Relaxed structures: Fm-3m Pd(110) on I-43m Pd16S7(110)

11 cells of Pd(110) on 2 of Pd16S7(110), with [3-3-2] along [001]; the film is strained by −2.0% and −2.0% in the plane and +2.8% along its normal. The learned potential PET-MAD placed the film on the substrate, for up to three pairs of terminations. DFT then relaxed up to 6 Å on each side of the interface, with the rest of the substrate held and the rest of the film rigid, and the same atoms of each slab alone.

The interface (Pd163S28), relaxed in r2SCAN+rVV10:
191
Lattice="5.1709 7.3128 0 -10.3418 7.3128 0 0 0 38.4" pbc="T T F"
S -0.801 2.208 7.427
S -5.098 3.763 7.368
S 2.658 3.763 7.368
S -7.996 7.3 7.427
S -0.24 7.3 7.427
S -3.386 9.521 7.427
Pd -2.921 3.132 7.576
Pd -6.42 5.606 7.573
Pd 1.336 5.606 7.573
Pd -5.506 10.444 7.576
Pd -1.923 5.687 7.737
Pd -4.341 7.395 7.74
Pd 3.416 7.395 7.74
Pd -4.508 13 7.737
Pd 0.663 0.944 8.903
Pd -1.922 8.257 8.903
Pd -0.401 3.869 8.984
Pd -6.561 8.222 8.984
Pd 1.195 8.222 8.984
Pd -2.986 11.182 8.984
Pd 2.203 3.114 9.516
S -3.388 6.177 9.459
S 4.368 6.177 9.459
Pd -0.382 10.427 9.516
Pd -3.027 3.994 10.14
Pd -5.568 5.788 10.138
Pd 2.188 5.788 10.138
Pd -5.613 11.307 10.14
S -0.008 5.434 10.61
S -5.214 9.116 10.608
S 2.543 9.116 10.608
S -2.593 12.746 10.61
Pd -0.433 2.133 11.146
Pd -8.185 7.617 11.145
Pd -0.429 7.617 11.145
Pd -3.019 9.446 11.146
Pd -3.012 6.708 11.66
Pd 4.744 6.708 11.66
S 1.774 2.511 11.761
S -0.812 9.824 11.761
Pd -1.324 4.563 12.228
Pd -5.598 7.586 12.228
Pd 2.158 7.586 12.228
Pd -3.909 11.876 12.228
Pd -4.571 4.505 12.33
Pd 3.185 4.505 12.33
Pd -8.138 6.662 13.726
Pd -1.32 1.804 13.772
S -2.64 3.653 13.849
Pd 0.732 3.748 13.823
Pd -0.473 6.629 13.844
Pd -3.955 9.127 13.759
Pd -7.151 9.247 13.762
Pd 0.544 9.176 13.78
S -5.338 10.976 13.798
Pd -1.799 10.971 13.789
S -5.164 14.58 13.76
S -5.926 6.018 13.888
S -2.704 7.182 13.889
S 1.772 6.08 13.959
Pd -4.435 4.356 15.077
Pd -7.21 11.732 15.318
S -1.111 9.451 15.436
Pd -3.914 11.91 15.383
S 1.74 2.474 15.505
Pd -5.596 7.699 15.527
Pd -1.369 4.576 15.581
Pd 2.133 7.737 15.6
Pd 4.618 6.647 15.847
Pd -3.127 6.649 16.154
Pd -8.325 7.594 16.233
Pd -0.394 2.152 16.298
Pd -3.247 9.444 16.328
Pd -0.509 7.412 16.458
S -7.767 5.524 16.996
Pd -5.521 5.515 17.064
S -2.462 2.069 17.271
Pd -0.062 10.096 17.256
S -0.127 5.315 17.397
S -5.228 9.017 17.507
Pd -7.49 9.923 17.484
Pd 2.129 5.666 17.554
Pd -3.089 4.219 17.791
Pd -5.258 11.338 17.784
S -6.016 13.424 18.032
Pd 0.353 0.656 18.462
Pd 0.621 3.405 18.496
Pd -6.709 7.377 18.471
Pd 1.329 8.112 18.486
Pd -2.052 8.586 18.487
S -3.076 6.444 18.625
Pd -2.055 11.361 18.578
Pd -1.178 5.093 19.543
Pd -1.638 2.292 19.55
Pd -4.894 5.506 19.738
Pd -4.448 8.28 19.692
Pd 2.906 4.204 19.819
Pd -8.617 6.162 19.881
Pd 3.261 6.861 19.921
Pd -0.053 10.139 19.916
Pd -8.126 8.98 19.997
Pd -0.485 7.49 20.148
Pd -4.043 10.838 20.054
Pd 0.494 3.293 21.207
Pd -3.122 3.918 21.174
Pd 1.141 5.837 21.245
Pd -2.774 6.59 21.237
Pd 0.107 0.618 21.302
Pd -6.471 7.198 21.281
Pd 1.63 8.554 21.307
Pd -2.251 9.23 21.285
Pd -1.751 11.869 21.291
Pd -6.018 9.839 21.362
Pd -5.515 12.556 21.389
Pd -1.524 2.269 22.65
Pd -1.058 4.945 22.61
Pd 2.679 4.214 22.697
Pd -4.803 5.546 22.664
Pd -8.572 6.23 22.716
Pd 3.188 6.887 22.729
Pd -4.356 8.219 22.678
Pd -8.139 8.89 22.719
Pd -0.082 10.212 22.687
Pd -0.57 7.57 22.76
Pd -3.88 10.88 22.764
Pd 0.112 0.583 24.113
Pd 0.556 3.245 24.078
Pd -3.148 3.907 24.074
Pd 1.058 5.887 24.097
Pd -2.707 6.557 24.078
Pd -6.45 7.216 24.097
Pd 1.555 8.56 24.112
Pd -2.233 9.221 24.108
Pd -6.007 9.875 24.129
Pd -1.738 11.875 24.104
Pd -5.53 12.539 24.142
Pd -1.526 2.234 25.522
Pd 2.705 4.229 25.522
Pd -1.056 4.894 25.522
Pd -4.816 5.558 25.522
Pd -8.577 6.223 25.522
Pd 3.175 6.888 25.522
Pd -0.586 7.553 25.522
Pd -4.346 8.218 25.522
Pd -8.107 8.882 25.522
Pd -0.115 10.212 25.522
Pd -3.876 10.877 25.522
Pd 0.12 0.572 26.908
Pd 0.59 3.232 26.908
Pd -3.17 3.896 26.908
Pd 1.06 5.891 26.908
Pd -2.7 6.555 26.908
Pd -6.461 7.22 26.908
Pd 1.53 8.55 26.908
Pd -2.23 9.215 26.908
Pd -5.991 9.879 26.908
Pd -1.76 11.874 26.908
Pd -5.521 12.539 26.908
Pd -1.525 2.236 28.321
Pd 2.706 4.231 28.321
Pd -1.055 4.896 28.321
Pd -4.816 5.56 28.321
Pd -8.576 6.225 28.321
Pd 3.176 6.89 28.321
Pd -0.585 7.555 28.321
Pd -4.346 8.22 28.321
Pd -8.106 8.884 28.321
Pd -0.115 10.214 28.321
Pd -3.875 10.879 28.321
Pd 0.121 0.572 29.759
Pd 0.591 3.231 29.759
Pd -3.169 3.896 29.759
Pd 1.061 5.891 29.759
Pd -2.699 6.555 29.759
Pd -6.46 7.22 29.759
Pd 1.531 8.55 29.759
Pd -2.229 9.214 29.759
Pd -5.99 9.879 29.759
Pd -1.759 11.874 29.759
Pd -5.52 12.538 29.759
Pd -1.523 2.233 31.087
Pd 2.708 4.227 31.087
Pd -1.053 4.892 31.087
Pd -4.813 5.557 31.087
Pd -8.574 6.221 31.087
Pd 3.178 6.886 31.087
Pd -0.583 7.551 31.087
Pd -4.343 8.216 31.087
Pd -8.104 8.881 31.087
Pd -0.113 10.21 31.087
Pd -3.873 10.875 31.087

The strained slab of Fm-3m Pd(110) alone (Pd99), relaxed in r2SCAN+rVV10:
99
Lattice="5.1709 7.3128 0 -10.3418 7.3128 0 0 0 25.6" pbc="T T F"
Pd -1.528 2.234 7.226
Pd 2.702 4.228 7.226
Pd -1.058 4.893 7.226
Pd -4.819 5.558 7.226
Pd -8.579 6.222 7.226
Pd 3.173 6.887 7.226
Pd -0.588 7.552 7.226
Pd -4.349 8.217 7.226
Pd -8.109 8.882 7.226
Pd -0.118 10.211 7.226
Pd -3.879 10.876 7.226
Pd 0.117 0.572 8.548
Pd 0.587 3.231 8.548
Pd -3.174 3.896 8.548
Pd 1.057 5.89 8.548
Pd -2.704 6.555 8.548
Pd -6.464 7.22 8.548
Pd 1.527 8.549 8.548
Pd -2.234 9.214 8.548
Pd -5.994 9.879 8.548
Pd -1.764 11.873 8.548
Pd -5.524 12.538 8.548
Pd -1.529 2.234 9.984
Pd 2.702 4.228 9.984
Pd -1.059 4.893 9.984
Pd -4.819 5.558 9.984
Pd -8.58 6.222 9.984
Pd 3.172 6.887 9.984
Pd -0.589 7.552 9.984
Pd -4.349 8.217 9.984
Pd -8.11 8.882 9.984
Pd -0.119 10.211 9.984
Pd -3.879 10.876 9.984
Pd 0.116 0.572 11.389
Pd 0.586 3.231 11.389
Pd -3.174 3.896 11.389
Pd 1.056 5.89 11.389
Pd -2.704 6.555 11.389
Pd -6.465 7.22 11.389
Pd 1.526 8.549 11.389
Pd -2.234 9.214 11.389
Pd -5.995 9.879 11.389
Pd -1.764 11.873 11.389
Pd -5.525 12.538 11.389
Pd -1.529 2.234 12.804
Pd 2.702 4.228 12.804
Pd -1.059 4.893 12.804
Pd -4.819 5.558 12.804
Pd -8.58 6.223 12.804
Pd 3.172 6.888 12.804
Pd -0.589 7.552 12.804
Pd -4.349 8.217 12.804
Pd -8.11 8.882 12.804
Pd -0.119 10.211 12.804
Pd -3.879 10.876 12.804
Pd 0.117 0.572 14.19
Pd 0.587 3.231 14.19
Pd -3.174 3.896 14.19
Pd 1.057 5.89 14.19
Pd -2.704 6.555 14.19
Pd -6.464 7.22 14.19
Pd 1.527 8.549 14.19
Pd -2.234 9.214 14.19
Pd -5.994 9.879 14.19
Pd -1.764 11.873 14.19
Pd -5.524 12.538 14.19
Pd -1.528 2.236 15.602
Pd 2.702 4.23 15.602
Pd -1.058 4.895 15.602
Pd -4.819 5.56 15.602
Pd -8.58 6.225 15.602
Pd 3.172 6.89 15.602
Pd -0.588 7.554 15.602
Pd -4.349 8.219 15.602
Pd -8.11 8.884 15.602
Pd -0.118 10.213 15.602
Pd -3.879 10.878 15.602
Pd 0.118 0.572 17.04
Pd 0.588 3.231 17.04
Pd -3.173 3.896 17.04
Pd 1.058 5.89 17.04
Pd -2.703 6.555 17.04
Pd -6.463 7.22 17.04
Pd 1.528 8.549 17.04
Pd -2.233 9.214 17.04
Pd -5.993 9.879 17.04
Pd -1.763 11.873 17.04
Pd -5.523 12.538 17.04
Pd -1.526 2.232 18.369
Pd 2.705 4.226 18.369
Pd -1.056 4.891 18.369
Pd -4.817 5.556 18.369
Pd -8.577 6.221 18.369
Pd 3.175 6.886 18.369
Pd -0.586 7.551 18.369
Pd -4.347 8.215 18.369
Pd -8.107 8.88 18.369
Pd -0.116 10.21 18.369
Pd -3.876 10.874 18.369

The interface (Pd163S28), relaxed in r2SCAN+rVV10:
191
Lattice="5.1709 7.3128 0 -10.3418 7.3128 0 0 0 38.4" pbc="T T F"
Pd 0.542 0.77 7.166
Pd -0.457 3.764 7.226
Pd -6.637 8.133 7.224
Pd -2.044 8.082 7.166
Pd 1.119 8.133 7.224
Pd -3.043 11.077 7.226
S -3.376 6.198 7.444
S 4.38 6.198 7.444
Pd -8.204 10.328 7.848
Pd -0.448 10.328 7.848
Pd -3.035 4.003 8.115
Pd -5.559 5.784 8.118
Pd 2.197 5.784 8.118
Pd -5.621 11.316 8.115
S -2.552 1.847 8.509
S -7.755 5.52 8.515
S 0.001 5.52 8.515
S -5.137 9.16 8.509
Pd -0.41 2.081 9.325
Pd -8.245 7.624 9.324
Pd -0.488 7.624 9.324
Pd -2.995 9.394 9.325
Pd -3.087 6.606 9.732
Pd 4.67 6.606 9.732
S 1.755 2.487 10.012
S -0.83 9.8 10.012
Pd -1.269 4.587 10.204
Pd -5.594 7.652 10.198
Pd 2.162 7.652 10.198
Pd -3.854 11.899 10.204
Pd -4.621 4.433 10.339
Pd 3.136 4.433 10.339
S -2.728 3.682 11.8
S -5.972 5.975 11.795
S 1.785 5.975 11.795
S -2.616 7.279 11.843
S 5.14 7.279 11.843
S -5.314 10.995 11.8
Pd -1.329 1.842 11.865
Pd 0.748 3.666 11.861
Pd -8.175 6.679 11.864
Pd -0.419 6.679 11.864
Pd -7.136 9.239 11.856
Pd -3.914 9.155 11.865
Pd 0.62 9.239 11.856
Pd -1.838 10.979 11.861
Pd -4.571 4.505 13.314
Pd 3.185 4.505 13.314
Pd -1.324 4.563 13.416
Pd -5.598 7.586 13.416
Pd 2.158 7.586 13.416
Pd -3.909 11.876 13.416
S -0.789 9.867 13.799
S 1.765 2.616 13.873
Pd -3.012 6.714 14.007
Pd 4.758 6.729 13.981
Pd -8.202 7.722 14.434
Pd -0.43 7.659 14.424
Pd -0.402 2.184 14.521
Pd -2.952 9.492 14.488
S -0.044 5.493 15.043
S -7.766 5.553 14.977
S -5.15 9.136 14.979
S 2.582 9.088 15.028
Pd 2.15 5.821 15.539
Pd -5.591 11.269 15.539
Pd -3.026 3.912 15.563
Pd -5.591 5.808 15.586
Pd -0.45 10.415 16.019
Pd 2.169 3.187 16.108
S -5.959 13.438 16.15
S -3.376 6.074 16.22
Pd -6.593 8.306 16.547
Pd 1.144 8.237 16.592
Pd -0.499 3.971 16.715
Pd -1.945 8.12 16.651
Pd -3.012 11.36 16.657
Pd 0.68 0.961 16.76
Pd 3.351 7.386 17.781
Pd -4.427 7.487 17.766
S -7.918 7.181 18.007
S -3.315 9.535 17.987
S -0.726 2.201 18.195
Pd -2.918 2.903 18.219
Pd 1.235 5.551 18.153
S -0.303 7.313 18.162
Pd -5.434 10.414 18.216
S -0.03 10.764 18.248
Pd -4.611 13.11 18.154
S 2.723 3.853 18.254
Pd -6.343 5.508 18.303
Pd -2.167 5.706 18.332
Pd 3.557 5.523 19.844
Pd 0.203 8.997 19.784
Pd -0.674 3.705 19.912
Pd -1.119 0.985 20.134
Pd -4.325 4.429 20.07
Pd -3.092 12.204 20.096
Pd -0.262 6.363 20.233
Pd -3.892 6.986 20.238
Pd -7.778 7.561 20.168
Pd -3.46 9.6 20.183
Pd -7.339 10.141 20.189
Pd -2.814 2.632 21.43
Pd 1.422 4.623 21.437
Pd 1.922 7.287 21.398
Pd 0.909 1.963 21.533
Pd -2.287 5.277 21.539
Pd -6.079 5.928 21.483
Pd -5.623 8.58 21.517
Pd -1.317 10.612 21.461
Pd -5.2 11.257 21.471
Pd -4.756 13.891 21.46
Pd -1.811 7.99 21.577
Pd -1.188 0.956 22.89
Pd -0.684 3.622 22.885
Pd -4.424 4.286 22.897
Pd 3.516 5.606 22.855
Pd -0.171 6.277 22.933
Pd -7.767 7.589 22.883
Pd 0.303 8.935 22.869
Pd -3.502 9.614 22.9
Pd -7.287 10.251 22.911
Pd -3.05 12.256 22.868
Pd -3.966 6.945 22.953
Pd 0.944 1.946 24.315
Pd -2.798 2.62 24.297
Pd 1.438 4.604 24.303
Pd -2.316 5.274 24.32
Pd -6.104 5.937 24.297
Pd 1.915 7.269 24.305
Pd -1.841 7.943 24.326
Pd -5.632 8.6 24.311
Pd -1.38 10.595 24.285
Pd -5.157 11.262 24.294
Pd -4.699 13.913 24.295
Pd -1.155 0.953 25.724
Pd -0.685 3.612 25.724
Pd -4.445 4.277 25.724
Pd 3.546 5.607 25.724
Pd -0.215 6.272 25.724
Pd -3.975 6.936 25.724
Pd -7.736 7.601 25.724
Pd 0.256 8.931 25.724
Pd -3.505 9.596 25.724
Pd -7.266 10.26 25.724
Pd -3.035 12.255 25.724
Pd 0.961 1.95 27.11
Pd -2.8 2.615 27.11
Pd 1.431 4.609 27.11
Pd -2.329 5.274 27.11
Pd -6.09 5.939 27.11
Pd 1.901 7.269 27.11
Pd -1.859 7.933 27.11
Pd -5.62 8.598 27.11
Pd -1.389 10.593 27.11
Pd -5.15 11.257 27.11
Pd -4.68 13.917 27.11
Pd -1.154 0.955 28.522
Pd -0.684 3.614 28.522
Pd -4.445 4.279 28.522
Pd 3.547 5.609 28.522
Pd -0.214 6.274 28.522
Pd -3.975 6.938 28.522
Pd -7.735 7.603 28.522
Pd 0.256 8.933 28.522
Pd -3.505 9.598 28.522
Pd -7.265 10.262 28.522
Pd -3.034 12.257 28.522
Pd 0.962 1.95 29.96
Pd -2.799 2.615 29.96
Pd 1.432 4.609 29.96
Pd -2.328 5.274 29.96
Pd -6.089 5.939 29.96
Pd 1.902 7.268 29.96
Pd -1.858 7.933 29.96
Pd -5.619 8.598 29.96
Pd -1.388 10.592 29.96
Pd -5.149 11.257 29.96
Pd -4.679 13.916 29.96
Pd -1.152 0.951 31.288
Pd -0.682 3.611 31.288
Pd -4.442 4.275 31.288
Pd 3.549 5.605 31.288
Pd -0.212 6.27 31.288
Pd -3.972 6.935 31.288
Pd -7.733 7.599 31.288
Pd 0.258 8.929 31.288
Pd -3.502 9.594 31.288
Pd -7.263 10.259 31.288
Pd -3.032 12.253 31.288
